Relaxed surfaces of FeVW6Se16 (Amm2)

Miller indices refer to the conventional cell with roughly a = 13.6 Å, b = 6.6 Å, c = 11.5 Å. A slab's termination, or an adsorbate's site, needn't be the most stable one. Unless it was free, the lattice is the bulk crystal's, which may come from another functional.

A (100) slab (1 Fe, 16 Se, 1 V and 6 W atoms, net moment 1 μB), relaxed in r2SCAN with the first 8 atoms held:
24
Lattice="6.6353 0 0 -3.3176 5.7505 0 0 0 24.8512" pbc="T T F"
Se 0 1.887 10.625
Se 3.318 1.919 10.613
Se -1.634 4.816 10.623
Se 1.634 4.816 10.623
Se 0 0 14.161
Se 3.318 0.001 14.16
Se -1.659 2.876 14.16
Se 1.659 2.876 14.16
Se 0 1.886 7.37
Se 3.318 1.919 7.381
Se -1.634 4.815 7.372
Se 1.634 4.815 7.372
W -1.635 2.908 8.997
W 1.635 2.908 8.997
V 0 5.733 8.997
Fe 3.318 5.692 8.997
W 0 1.917 15.821
W 3.318 1.917 15.821
W -1.658 4.792 15.821
W 1.658 4.792 15.821
Se 0 0 17.48
Se 3.318 0.001 17.48
Se -1.659 2.876 17.481
Se 1.659 2.876 17.481
